Relaxed point defects in Al2WO6 (P-31m)

Each is one defect in a periodic cell, named by the atoms that it adds and removes. Nearby atoms may have rearranged, and its site needn't be the most stable one. Unless it was free, the lattice is the bulk crystal's, which may come from another functional.

Tc in place of one Al atom (Al15O48TcW8, charge +4), loosely relaxed in r2SCAN:
72
Lattice="9.5107 0 0 4.7553 8.2365 0 2.3777 -4.1182 8.5473" pbc="T T T"
Tc 9.503 2.74 0
Al 4.749 5.487 -0.001
Al 9.519 5.576 0.001
Al 7.13 6.86 0
Al 11.892 6.864 0.002
O 1.548 0.014 1.01
O 6.325 -0.022 1.039
O 3.983 1.371 1.037
O 8.7 1.408 1.022
O 11.068 2.707 1.026
O 6.38 2.782 1.01
O 3.957 4.115 1.036
O 8.766 4.115 1.023
O 11.108 5.447 1.01
O 6.343 5.489 1.037
O 8.699 6.871 1.037
O 13.484 6.87 1.039
W 4.735 -0.012 2.144
W 9.578 -0.13 2.213
W 7.008 4.155 2.211
W 11.965 4.212 2.209
O 7.958 -0.009 3.226
O 10.277 1.347 3.221
O 5.521 1.383 3.234
O 7.932 2.776 3.201
O 12.639 2.758 3.231
O 10.33 4.136 3.21
O 7.913 5.462 3.249
O 5.552 -1.358 3.253
O 10.321 -1.407 3.287
O 3.169 -0.014 3.261
O 5.523 4.121 3.28
O 12.72 5.502 3.269
Al 7.13 1.383 4.13
Al 9.529 2.779 4.207
Al 2.418 -1.376 4.338
Al 7.134 -1.374 4.273
Al 11.868 1.36 4.273
Al 4.695 2.71 4.274
Al 9.525 5.498 4.273
Al 14.274 5.482 4.418
O 3.993 -1.36 5.336
O 8.727 -1.341 5.321
O 6.371 0.027 5.276
O 11.062 -0.012 5.325
O 3.953 1.329 5.315
O 8.699 1.403 5.26
O 6.332 2.722 5.267
O 11.084 2.75 5.285
O 8.688 4.121 5.296
O 13.47 4.089 5.312
O 6.371 5.48 5.345
O 11.112 5.485 5.293
W 4.876 0.019 6.337
W 9.433 0.122 6.333
W 7.104 3.991 6.337
W 11.868 4.105 6.402
O 3.192 -2.705 7.523
O 7.898 -2.749 7.506
O 10.325 -1.408 7.524
O 5.517 -1.342 7.536
O 7.937 0.004 7.508
O 12.635 -0.008 7.521
O 10.298 1.332 7.537
O 5.542 1.368 7.51
O 7.926 2.747 7.51
O 12.69 2.762 7.509
O 10.301 4.096 7.51
O 15.11 4.133 7.537
Al 4.832 -2.782 8.546
Al 9.428 -2.793 8.545
Al 7.135 -1.372 8.544

Tc in place of one Al atom (Al15O48TcW8, charge +2, atomic moments summing to 1.9 μB), loosely relaxed in r2SCAN:
72
Lattice="9.5107 0 0 4.7553 8.2365 0 2.3777 -4.1182 8.5473" pbc="T T T"
Al 4.757 2.75 -0.001
Tc 9.508 2.742 0
Al 4.752 5.488 0
Al 9.513 5.552 0.001
Al 7.127 6.859 0
Al 11.894 6.861 0
O 1.564 -0.001 1.021
O 6.323 -0.021 1.032
O 3.984 1.367 1.033
O 11.136 2.713 1.049
O 6.357 2.768 1.021
O 3.959 4.118 1.033
O 8.723 4.169 1.05
O 6.338 5.489 1.035
O 11.108 5.47 1.022
O 8.706 6.879 1.032
O 13.482 6.864 1.035
O 8.676 1.35 1.051
W 4.744 -0.007 2.141
W 9.551 -0.077 2.178
W 7.058 4.138 2.176
W 11.933 4.177 2.178
O 7.946 -0.011 3.239
O 5.533 1.375 3.239
O 10.286 1.353 3.234
O 7.925 2.767 3.22
O 12.66 2.758 3.243
O 10.325 4.127 3.228
O 5.547 -1.363 3.251
O 10.308 -1.39 3.27
O 3.174 -0.007 3.256
O 5.538 4.123 3.269
O 7.911 5.475 3.254
O 12.704 5.492 3.261
Al 7.132 1.377 4.19
Al 9.521 2.763 4.235
Al 2.399 -1.374 4.311
Al 7.132 -1.375 4.273
Al 11.88 1.367 4.273
Al 4.724 2.726 4.273
Al 9.515 5.492 4.273
Al 14.27 5.487 4.357
O 3.983 -1.36 5.319
O 8.719 -1.351 5.308
O 6.354 0.017 5.284
O 11.07 -0.007 5.311
O 3.965 1.347 5.303
O 8.707 1.384 5.276
O 6.341 2.733 5.278
O 11.092 2.75 5.291
O 8.697 4.112 5.292
O 13.469 4.103 5.307
O 6.36 5.478 5.326
O 11.105 5.484 5.295
W 4.83 0.007 6.369
W 9.465 0.072 6.369
W 7.114 4.042 6.37
W 11.877 4.11 6.405
O 3.217 -2.768 7.496
O 7.899 -2.751 7.513
O 5.536 -1.353 7.524
O 10.263 -1.4 7.495
O 7.931 0.006 7.512
O 12.674 0.048 7.499
O 5.546 1.369 7.513
O 10.293 1.354 7.525
O 7.923 2.743 7.511
O 12.687 2.765 7.514
O 10.311 4.098 7.515
O 15.088 4.12 7.526
Al 4.81 -2.775 8.546
Al 9.453 -2.779 8.546

Tc in place of one Al atom (Al15O48TcW8, atomic moments summing to 1.9 μB), loosely relaxed in r2SCAN:
72
Lattice="9.5107 0 0 4.7553 8.2365 0 2.3777 -4.1182 8.5473" pbc="T T T"
Al 2.426 1.345 0.001
Al 7.083 1.344 0
Tc 9.51 2.743 0
Al 4.752 2.757 0
Al 4.754 5.489 0
Al 7.126 6.858 0
Al 11.897 6.852 0
O 1.573 0.001 1.023
O 6.32 -0.025 1.026
O 3.986 1.363 1.031
O 6.344 2.756 1.024
O 3.977 4.125 1.032
O 6.336 5.494 1.031
O 11.099 5.481 1.027
O 8.707 6.881 1.028
O 13.481 6.853 1.032
O 8.646 1.293 1.071
O 11.202 2.733 1.06
O 8.693 4.202 1.058
W 4.751 -0.004 2.145
W 9.523 -0.046 2.154
W 7.091 4.133 2.156
W 11.913 4.138 2.154
O 5.542 -1.367 3.246
O 7.94 -0.011 3.248
O 5.542 1.367 3.237
O 10.297 1.36 3.237
O 7.916 2.754 3.228
O 10.309 4.126 3.24
O 10.308 -1.378 3.267
O 3.176 -0.004 3.254
O 12.685 2.757 3.257
O 5.544 4.122 3.268
O 7.905 5.486 3.261
O 12.696 5.498 3.265
Al 7.133 1.369 4.24
Al 9.514 2.75 4.243
Al 2.385 -1.374 4.303
Al 7.131 -1.375 4.273
Al 11.889 1.372 4.273
Al 4.748 2.74 4.274
Al 9.507 5.488 4.273
Al 14.264 5.492 4.307
O 3.975 -1.374 5.306
O 8.716 -1.357 5.299
O 6.355 0.008 5.28
O 11.081 -0.001 5.308
O 3.976 1.37 5.289
O 8.717 1.379 5.28
O 6.344 2.739 5.28
O 11.096 2.75 5.292
O 8.704 4.102 5.285
O 13.467 4.114 5.309
O 6.344 5.478 5.319
O 11.099 5.481 5.299
W 4.785 0.01 6.393
W 9.477 0.031 6.391
W 7.126 4.073 6.391
W 11.883 4.115 6.401
O 3.234 -2.809 7.487
O 7.894 -2.752 7.52
O 5.542 -1.367 7.519
O 10.199 -1.393 7.477
O 7.921 0.011 7.514
O 12.722 0.094 7.486
O 5.562 1.381 7.514
O 10.298 1.36 7.523
O 7.926 2.739 7.515
O 12.685 2.768 7.515
O 10.315 4.097 7.519
O 15.071 4.116 7.523
Al 11.89 1.425 8.546

Tc in place of one Al atom (Al15O48TcW8, charge -2), loosely relaxed in r2SCAN:
72
Lattice="9.5107 0 0 4.7553 8.2365 0 2.3777 -4.1182 8.5473" pbc="T T T"
Al 2.398 1.361 0.003
Al 4.754 2.766 0.001
O 1.579 0.015 1.014
O 6.32 -0.006 1.02
O 3.974 1.375 1.025
O 6.347 2.753 1.012
O 3.983 4.134 1.026
O 6.318 5.518 1.026
O 11.087 5.491 1.017
O 13.46 6.847 1.027
O 8.707 6.891 1.022
O 8.687 1.299 1.062
O 11.18 2.76 1.069
O 8.67 4.215 1.069
W 4.749 0.005 2.145
W 9.495 -0.022 2.145
W 11.912 4.134 2.143
W 7.113 4.151 2.143
O 5.533 -1.363 3.242
O 7.914 -0.002 3.246
O 5.536 1.372 3.229
O 10.312 1.377 3.238
O 7.91 2.749 3.22
O 10.297 4.136 3.244
O 10.313 -1.374 3.273
O 3.177 0.005 3.252
O 12.689 2.763 3.261
O 5.525 4.13 3.267
O 7.898 5.51 3.268
O 12.681 5.515 3.272
Al 9.503 2.747 4.229
Al 2.364 -1.364 4.307
Al 7.126 -1.363 4.273
Al 7.131 1.383 4.258
Al 11.885 1.382 4.273
Al 4.759 2.759 4.274
Al 9.495 5.489 4.271
Al 14.26 5.505 4.282
O 3.963 -1.374 5.303
O 8.697 -1.358 5.293
O 6.345 0.013 5.269
O 11.093 0.021 5.306
O 3.974 1.387 5.278
O 8.71 1.397 5.267
O 6.33 2.735 5.273
O 11.093 2.764 5.292
O 8.71 4.099 5.271
O 13.456 4.128 5.31
O 6.323 5.494 5.32
O 11.085 5.495 5.303
W 4.766 0.02 6.402
W 9.475 0.021 6.395
W 7.138 4.102 6.396
W 11.879 4.126 6.398
O 3.234 -2.823 7.462
O 7.897 -2.741 7.522
O 5.53 -1.363 7.53
O 10.201 -1.357 7.47
O 7.892 0.015 7.515
O 12.71 0.121 7.463
O 5.557 1.396 7.517
O 10.297 1.378 7.528
O 7.926 2.731 7.515
O 12.676 2.779 7.519
O 10.312 4.111 7.522
O 15.057 4.135 7.531
Al 9.48 -2.75 8.541
Tc 11.884 -1.366 8.532
Al 7.128 1.383 8.541
Al 11.878 1.412 8.544
Al 9.49 2.748 8.545
Al 14.271 2.746 8.541

Tc in place of one Al atom (Al15O48TcW8, charge -1, atomic moments summing to 1 μB), loosely relaxed in r2SCAN:
72
Lattice="9.5107 0 0 4.7553 8.2365 0 2.3777 -4.1182 8.5473" pbc="T T T"
Al 2.421 1.346 0.005
Al 4.755 2.764 0
Al 11.899 6.849 0.001
O 1.582 -0.008 1.02
O 6.328 -0.023 1.023
O 3.989 1.365 1.027
O 6.352 2.751 1.02
O 3.978 4.125 1.03
O 8.684 4.209 1.049
O 6.322 5.503 1.033
O 11.095 5.478 1.021
O 13.479 6.848 1.027
O 8.711 6.882 1.025
O 8.656 1.299 1.063
O 11.203 2.711 1.08
W 4.755 -0.001 2.147
W 9.522 -0.043 2.148
W 7.109 4.137 2.149
W 11.908 4.128 2.146
O 5.543 -1.371 3.244
O 7.939 -0.012 3.242
O 5.547 1.368 3.235
O 10.303 1.361 3.235
O 7.917 2.747 3.221
O 10.298 4.122 3.243
O 10.307 -1.378 3.274
O 3.18 -0.001 3.252
O 12.689 2.754 3.265
O 5.535 4.131 3.269
O 7.902 5.499 3.269
O 12.69 5.498 3.271
Al 9.509 2.742 4.245
Al 2.379 -1.369 4.306
Al 7.134 -1.374 4.272
Al 7.14 1.368 4.251
Al 11.889 1.372 4.276
Al 4.756 2.749 4.27
Al 9.503 5.485 4.269
Al 14.26 5.494 4.298
O 3.972 -1.38 5.306
O 8.707 -1.364 5.293
O 6.353 0.007 5.274
O 11.097 0.007 5.304
O 3.982 1.375 5.285
O 8.711 1.388 5.267
O 6.346 2.741 5.278
O 11.097 2.753 5.294
O 8.7 4.101 5.283
O 13.468 4.116 5.315
O 6.343 5.482 5.329
O 11.092 5.484 5.301
W 4.78 0.009 6.397
W 9.482 0.018 6.402
W 7.127 4.08 6.399
W 11.883 4.118 6.4
O 3.254 -2.822 7.484
O 7.897 -2.748 7.524
O 5.537 -1.369 7.527
O 10.202 -1.387 7.475
O 7.902 0.011 7.517
O 12.707 0.09 7.488
O 5.559 1.383 7.516
O 10.302 1.369 7.525
O 7.92 2.733 7.514
O 12.686 2.765 7.52
O 10.316 4.098 7.524
O 15.068 4.116 7.529
Al 9.469 -2.767 8.544
Tc 11.891 -1.375 8.545
Al 7.129 1.366 8.546
Al 11.886 1.42 8.544
Al 9.499 2.731 8.545

Tc in place of one Al atom (Al15O48TcW8, charge +1, atomic moments summing to 2.8 μB), loosely relaxed in r2SCAN:
72
Lattice="9.5107 0 0 4.7553 8.2365 0 2.3777 -4.1182 8.5473" pbc="T T T"
Al 2.431 1.343 -0.001
Al 7.079 1.341 -0.001
Tc 9.509 2.743 -0.001
Al 4.757 2.754 0
Al 4.753 5.489 0
Al 9.512 5.55 0
Al 7.124 6.857 0
Al 11.898 6.859 -0.001
O 1.57 -0.003 1.027
O 6.32 -0.023 1.029
O 3.988 1.366 1.031
O 6.35 2.762 1.028
O 3.965 4.122 1.032
O 6.333 5.491 1.033
O 11.106 5.476 1.029
O 8.707 6.883 1.03
O 13.481 6.856 1.033
O 8.657 1.309 1.059
O 11.181 2.718 1.059
O 8.698 4.204 1.057
W 4.748 -0.005 2.142
W 9.533 -0.055 2.162
W 7.082 4.137 2.162
W 11.922 4.156 2.163
O 5.544 -1.366 3.249
O 7.939 -0.013 3.245
O 5.538 1.37 3.239
O 10.291 1.355 3.238
O 7.922 2.761 3.226
O 10.322 4.124 3.236
O 10.303 -1.382 3.267
O 3.177 -0.005 3.254
O 12.673 2.758 3.25
O 5.544 4.124 3.265
O 7.908 5.482 3.258
O 12.696 5.488 3.261
Al 7.135 1.375 4.216
Al 9.517 2.753 4.24
Al 2.389 -1.373 4.306
Al 7.131 -1.375 4.273
Al 11.884 1.369 4.273
Al 4.739 2.735 4.273
Al 9.51 5.49 4.273
Al 14.269 5.49 4.331
O 3.979 -1.362 5.311
O 8.714 -1.356 5.302
O 6.346 0.013 5.285
O 11.075 -0.003 5.307
O 3.971 1.358 5.296
O 8.712 1.376 5.28
O 6.345 2.737 5.281
O 11.096 2.751 5.293
O 8.703 4.106 5.287
O 13.467 4.11 5.307
O 6.354 5.479 5.32
O 11.101 5.483 5.297
W 4.806 0.009 6.384
W 9.476 0.046 6.384
W 7.125 4.063 6.385
W 11.881 4.113 6.404
O 3.235 -2.807 7.488
O 7.896 -2.752 7.516
O 5.541 -1.358 7.518
O 10.218 -1.395 7.488
O 7.924 0.008 7.514
O 12.701 0.086 7.488
O 5.553 1.372 7.514
O 10.293 1.36 7.519
O 7.923 2.737 7.513
O 12.688 2.768 7.515
O 10.316 4.097 7.517
O 15.079 4.117 7.519

Tc in place of one Al atom (Al15O48TcW8, charge +3, atomic moments summing to 1 μB), loosely relaxed in r2SCAN:
72
Lattice="9.5107 0 0 4.7553 8.2365 0 2.3777 -4.1182 8.5473" pbc="T T T"
Al 2.443 1.343 0.001
Tc 9.512 2.737 -0.001
Al 4.756 2.755 0.007
Al 4.744 5.492 0.004
Al 9.503 5.564 0.015
Al 11.884 6.87 0.005
O 1.55 0.006 1.018
O 6.325 -0.01 1.035
O 3.983 1.37 1.037
O 8.703 1.42 1.032
O 11.113 2.701 1.031
O 6.357 2.773 1.023
O 3.949 4.121 1.037
O 8.713 4.155 1.047
O 6.329 5.496 1.038
O 11.1 5.456 1.016
O 8.697 6.882 1.039
O 13.476 6.88 1.039
W 4.739 -0.006 2.146
W 9.574 -0.115 2.211
W 7.047 4.153 2.183
W 11.941 4.195 2.199
O 7.952 -0.007 3.228
O 5.529 1.379 3.242
O 10.278 1.35 3.227
O 7.929 2.773 3.214
O 12.646 2.755 3.239
O 10.328 4.128 3.227
O 5.551 -1.36 3.254
O 10.316 -1.398 3.281
O 3.173 -0.008 3.263
O 5.532 4.125 3.275
O 7.91 5.477 3.258
O 12.711 5.495 3.265
Al 7.139 1.385 4.158
Al 9.52 2.768 4.231
Al 2.413 -1.373 4.335
Al 7.137 -1.378 4.27
Al 11.871 1.364 4.279
Al 4.711 2.723 4.265
Al 9.519 5.496 4.274
Al 14.273 5.477 4.391
O 3.991 -1.356 5.335
O 8.72 -1.348 5.308
O 6.366 0.022 5.28
O 11.07 -0.007 5.32
O 3.96 1.339 5.312
O 8.701 1.389 5.272
O 6.335 2.73 5.276
O 11.087 2.751 5.291
O 8.69 4.121 5.301
O 13.468 4.092 5.313
O 6.367 5.481 5.337
O 11.106 5.485 5.294
W 4.87 0.017 6.344
W 7.102 4.019 6.349
W 9.451 0.086 6.365
W 11.869 4.108 6.405
O 3.22 -2.734 7.518
O 7.89 -2.747 7.509
O 10.266 -1.384 7.501
O 5.527 -1.338 7.53
O 7.924 0.013 7.513
O 12.632 -0.01 7.518
O 5.532 1.373 7.514
O 10.293 1.354 7.527
O 7.917 2.752 7.514
O 12.682 2.759 7.517
O 10.306 4.1 7.516
O 15.099 4.136 7.538
Al 9.434 -2.771 8.533
Al 9.501 2.741 8.543

Tc in place of one Al atom (Al15O48TcW8, charge +4), loosely relaxed in HSE06:
72
Lattice="9.5107 0 0 4.7553 8.2365 0 2.3777 -4.1182 8.5473" pbc="T T T"
Al 2.449 1.342 0.001
Tc 9.501 2.74 0
Al 4.748 5.486 -0.001
Al 7.131 6.861 0
Al 11.892 6.867 0.001
O 1.544 0.013 1.015
O 6.319 -0.019 1.04
O 3.983 1.365 1.038
O 8.709 1.423 1.016
O 11.054 2.708 1.02
O 6.383 2.786 1.015
O 3.95 4.112 1.039
O 8.773 4.102 1.016
O 11.113 5.445 1.015
O 6.348 5.484 1.038
O 8.706 6.872 1.037
O 13.487 6.877 1.042
W 4.733 -0.015 2.139
W 9.585 -0.13 2.209
W 7.008 4.153 2.204
W 11.961 4.213 2.202
O 7.965 -0.008 3.221
O 10.269 1.341 3.22
O 5.515 1.38 3.233
O 7.928 2.783 3.2
O 12.631 2.761 3.227
O 10.337 4.138 3.209
O 7.911 5.454 3.244
O 5.552 -1.35 3.252
O 10.318 -1.404 3.285
O 3.175 -0.017 3.259
O 5.529 4.121 3.278
O 12.719 5.496 3.267
Al 7.128 1.384 4.11
Al 9.53 2.785 4.199
Al 2.423 -1.377 4.347
Al 7.137 -1.372 4.273
Al 11.863 1.357 4.273
Al 4.686 2.704 4.274
Al 9.527 5.499 4.273
Al 14.274 5.48 4.437
O 3.998 -1.355 5.337
O 8.731 -1.336 5.325
O 6.365 0.029 5.279
O 11.052 -0.015 5.326
O 3.953 1.321 5.319
O 8.7 1.4 5.262
O 6.335 2.726 5.269
O 11.085 2.756 5.288
O 8.68 4.123 5.301
O 13.464 4.085 5.314
O 6.376 5.473 5.346
O 11.118 5.481 5.294
W 4.875 0.014 6.344
W 9.436 0.127 6.338
W 7.103 3.992 6.343
W 11.865 4.105 6.407
O 7.899 -2.756 7.505
O 3.184 -2.692 7.53
O 10.342 -1.408 7.531
O 5.518 -1.336 7.531
O 7.946 0.003 7.505
O 12.63 -0.02 7.526
O 10.295 1.33 7.531
O 5.537 1.363 7.507
O 7.924 2.753 7.508
O 12.685 2.765 7.508
O 10.305 4.102 7.51
O 15.116 4.133 7.532
Al 9.431 -2.792 8.546
Al 7.138 -1.373 8.545
Al 11.899 1.449 8.546

Tc in place of one Al atom (Al15O48TcW8, charge +3, atomic moments summing to 1 μB), loosely relaxed in HSE06:
72
Lattice="9.5107 0 0 4.7553 8.2365 0 2.3777 -4.1182 8.5473" pbc="T T T"
Al 2.44 1.346 0.001
Tc 9.516 2.734 0
Al 4.757 2.756 0.007
Al 4.742 5.492 0.004
Al 9.498 5.556 0.022
Al 11.881 6.875 0.004
O 1.545 0.004 1.026
O 6.32 -0.002 1.035
O 3.983 1.365 1.038
O 8.713 1.441 1.018
O 11.104 2.703 1.027
O 6.357 2.779 1.029
O 3.941 4.12 1.038
O 8.71 4.152 1.045
O 6.331 5.493 1.04
O 11.104 5.453 1.021
O 8.7 6.888 1.042
O 13.476 6.889 1.041
W 4.739 -0.005 2.14
W 9.58 -0.119 2.209
W 7.053 4.152 2.174
W 11.938 4.193 2.192
O 7.959 -0.005 3.221
O 10.27 1.342 3.224
O 5.526 1.374 3.242
O 7.927 2.779 3.215
O 12.641 2.758 3.235
O 10.335 4.127 3.226
O 5.551 -1.352 3.252
O 10.314 -1.396 3.279
O 3.18 -0.008 3.26
O 5.543 4.125 3.273
O 7.909 5.473 3.256
O 12.71 5.486 3.261
Al 7.143 1.387 4.145
Al 9.52 2.769 4.229
Al 2.419 -1.373 4.342
Al 7.142 -1.379 4.268
Al 11.87 1.362 4.279
Al 4.707 2.72 4.263
Al 9.521 5.496 4.273
Al 14.274 5.471 4.404
O 3.997 -1.348 5.338
O 8.723 -1.346 5.308
O 6.362 0.023 5.281
O 11.063 -0.008 5.318
O 3.962 1.33 5.318
O 8.705 1.379 5.275
O 6.339 2.734 5.28
O 11.088 2.756 5.293
O 8.684 4.123 5.306
O 13.461 4.087 5.316
O 6.372 5.475 5.338
O 11.112 5.479 5.295
W 4.874 0.015 6.347
W 9.457 0.082 6.375
W 7.102 4.019 6.355
W 11.866 4.105 6.41
O 7.886 -2.752 7.505
O 3.213 -2.729 7.524
O 10.271 -1.379 7.5
O 5.527 -1.332 7.524
O 7.928 0.013 7.51
O 12.621 -0.027 7.532
O 5.525 1.369 7.513
O 10.287 1.353 7.522
O 7.913 2.759 7.513
O 12.673 2.759 7.518
O 10.31 4.103 7.515
O 15.104 4.138 7.532
Al 9.434 -2.763 8.525
Al 9.5 2.743 8.543

Tc in place of one Al atom (Al15O48TcW8, charge +2, atomic moments summing to 1.9 μB), relaxed in HSE06:
72
Lattice="9.5107 0 0 4.7553 8.2365 0 2.3777 -4.1182 8.5473" pbc="T T T"
Al 4.758 2.749 -0.001
Tc 9.508 2.741 -0.001
Al 4.751 5.487 0
Al 9.513 5.545 0.001
Al 7.128 6.86 -0.001
Al 11.893 6.863 0
O 1.558 -0.002 1.025
O 6.319 -0.017 1.033
O 3.983 1.362 1.033
O 8.689 1.36 1.044
O 11.122 2.72 1.043
O 6.359 2.774 1.026
O 3.952 4.116 1.034
O 8.722 4.155 1.045
O 6.343 5.483 1.036
O 11.113 5.465 1.026
O 8.711 6.881 1.032
O 13.485 6.872 1.035
W 4.744 -0.008 2.139
W 9.553 -0.077 2.179
W 7.059 4.137 2.176
W 11.932 4.177 2.177
O 5.546 -1.357 3.249
O 7.951 -0.009 3.235
O 10.28 1.349 3.233
O 5.529 1.371 3.237
O 7.924 2.772 3.22
O 12.656 2.761 3.24
O 10.331 4.127 3.226
O 7.911 5.47 3.25
O 10.304 -1.385 3.267
O 3.18 -0.007 3.252
O 5.545 4.123 3.266
O 12.701 5.486 3.259
Al 7.132 1.378 4.183
Al 9.522 2.765 4.236
Al 2.402 -1.375 4.311
Al 7.134 -1.374 4.273
Al 11.878 1.366 4.273
Al 4.72 2.724 4.273
Al 9.517 5.493 4.273
Al 14.27 5.485 4.363
O 3.986 -1.355 5.321
O 8.723 -1.348 5.31
O 6.348 0.018 5.287
O 11.064 -0.009 5.313
O 3.965 1.342 5.307
O 8.709 1.378 5.279
O 6.344 2.738 5.28
O 11.095 2.755 5.294
O 8.693 4.114 5.296
O 13.463 4.101 5.31
O 6.364 5.474 5.326
O 11.11 5.48 5.297
W 4.831 0.006 6.369
W 9.467 0.072 6.369
W 7.113 4.043 6.37
W 11.877 4.11 6.407
O 3.205 -2.761 7.501
O 7.899 -2.757 7.512
O 10.275 -1.393 7.5
O 5.535 -1.347 7.521
O 7.939 0.005 7.511
O 12.672 0.032 7.505
O 10.288 1.35 7.521
O 5.541 1.363 7.512
O 7.92 2.75 7.511
O 12.681 2.766 7.513
O 10.315 4.102 7.515
O 15.094 4.119 7.522
Al 4.805 -2.771 8.546
Al 9.458 -2.776 8.546

Tc in place of one Al atom (Al15O48TcW8, charge +1, atomic moments summing to 2.8 μB), relaxed in HSE06:
72
Lattice="9.5107 0 0 4.7553 8.2365 0 2.3777 -4.1182 8.5473" pbc="T T T"
Al 2.427 1.345 -0.001
Al 7.083 1.343 -0.001
Tc 9.509 2.743 -0.001
Al 4.757 2.755 0
Al 4.752 5.488 0
Al 9.513 5.546 -0.001
Al 7.123 6.857 0
Al 11.899 6.859 -0.001
O 1.564 -0.005 1.031
O 6.316 -0.022 1.03
O 3.988 1.361 1.031
O 6.353 2.769 1.031
O 3.958 4.121 1.033
O 6.337 5.485 1.035
O 11.111 5.471 1.032
O 8.711 6.886 1.03
O 13.484 6.862 1.034
O 8.667 1.313 1.053
O 11.172 2.724 1.052
O 8.697 4.193 1.051
W 4.748 -0.005 2.141
W 9.533 -0.053 2.162
W 7.083 4.136 2.161
W 11.921 4.155 2.162
O 5.542 -1.36 3.247
O 7.944 -0.013 3.242
O 5.535 1.366 3.236
O 10.287 1.352 3.236
O 7.921 2.766 3.223
O 12.67 2.761 3.248
O 10.327 4.123 3.232
O 10.298 -1.377 3.264
O 3.182 -0.004 3.251
O 5.551 4.125 3.263
O 7.907 5.478 3.256
O 12.692 5.481 3.258
Al 7.134 1.374 4.213
Al 9.517 2.755 4.242
Al 2.39 -1.373 4.304
Al 7.132 -1.374 4.273
Al 11.883 1.369 4.273
Al 4.737 2.734 4.273
Al 9.511 5.49 4.273
Al 14.269 5.49 4.333
O 3.98 -1.357 5.315
O 8.717 -1.353 5.305
O 6.339 0.013 5.288
O 11.07 -0.005 5.31
O 3.973 1.354 5.299
O 8.713 1.369 5.282
O 6.349 2.743 5.283
O 11.099 2.756 5.296
O 8.698 4.107 5.29
O 13.462 4.109 5.31
O 6.358 5.476 5.323
O 11.105 5.478 5.299
W 4.804 0.009 6.385
W 9.477 0.044 6.385
W 7.125 4.065 6.385
W 11.881 4.113 6.405
O 3.225 -2.802 7.494
O 7.895 -2.757 7.516
O 5.539 -1.352 7.514
O 10.227 -1.389 7.494
O 7.931 0.008 7.512
O 12.701 0.075 7.495
O 5.549 1.366 7.513
O 10.288 1.356 7.515
O 7.919 2.743 7.511
O 12.684 2.771 7.515
O 10.32 4.099 7.517
O 15.086 4.116 7.515

Tc in place of one Al atom (Al15O48TcW8, atomic moments summing to 1.9 μB), relaxed in HSE06:
72
Lattice="9.5107 0 0 4.7553 8.2365 0 2.3777 -4.1182 8.5473" pbc="T T T"
Al 2.418 1.348 0
Al 7.091 1.347 0
Tc 9.508 2.743 0
Al 4.752 2.76 0
Al 4.753 5.489 0
Al 7.125 6.857 0
Al 11.9 6.852 -0.001
O 1.566 -0.001 1.026
O 6.313 -0.025 1.025
O 3.986 1.359 1.03
O 6.347 2.764 1.028
O 3.971 4.127 1.034
O 6.338 5.488 1.033
O 11.105 5.474 1.029
O 8.712 6.884 1.029
O 13.486 6.857 1.033
O 8.647 1.285 1.071
O 11.21 2.744 1.064
O 8.687 4.194 1.06
W 4.752 -0.004 2.143
W 9.518 -0.036 2.152
W 7.097 4.132 2.155
W 11.912 4.131 2.152
O 5.539 -1.363 3.243
O 3.182 -0.003 3.25
O 7.942 -0.013 3.246
O 5.54 1.363 3.232
O 10.295 1.359 3.234
O 7.915 2.757 3.224
O 10.318 4.124 3.239
O 10.301 -1.373 3.263
O 12.685 2.762 3.258
O 5.552 4.125 3.264
O 7.903 5.482 3.259
O 12.691 5.489 3.26
Al 7.134 1.366 4.24
Al 9.513 2.749 4.247
Al 2.383 -1.373 4.3
Al 7.131 -1.374 4.273
Al 11.889 1.372 4.273
Al 4.749 2.741 4.273
Al 9.506 5.488 4.273
Al 14.262 5.493 4.306
O 3.977 -1.365 5.308
O 8.716 -1.355 5.3
O 6.344 0.008 5.285
O 11.08 -0.001 5.311
O 3.981 1.366 5.288
O 8.719 1.371 5.283
O 6.35 2.745 5.284
O 11.101 2.756 5.297
O 8.7 4.103 5.287
O 13.462 4.115 5.314
O 6.347 5.476 5.323
O 11.101 5.477 5.303
W 4.779 0.012 6.395
W 9.483 0.022 6.394
W 7.128 4.079 6.392
W 11.884 4.116 6.403
O 3.224 -2.81 7.486
O 7.891 -2.758 7.521
O 5.539 -1.359 7.516
O 10.191 -1.389 7.477
O 7.927 0.013 7.513
O 12.738 0.095 7.482
O 5.56 1.374 7.512
O 10.293 1.355 7.52
O 7.922 2.744 7.513
O 12.681 2.769 7.516
O 10.319 4.1 7.518
O 15.08 4.114 7.519
Al 11.888 1.417 8.546
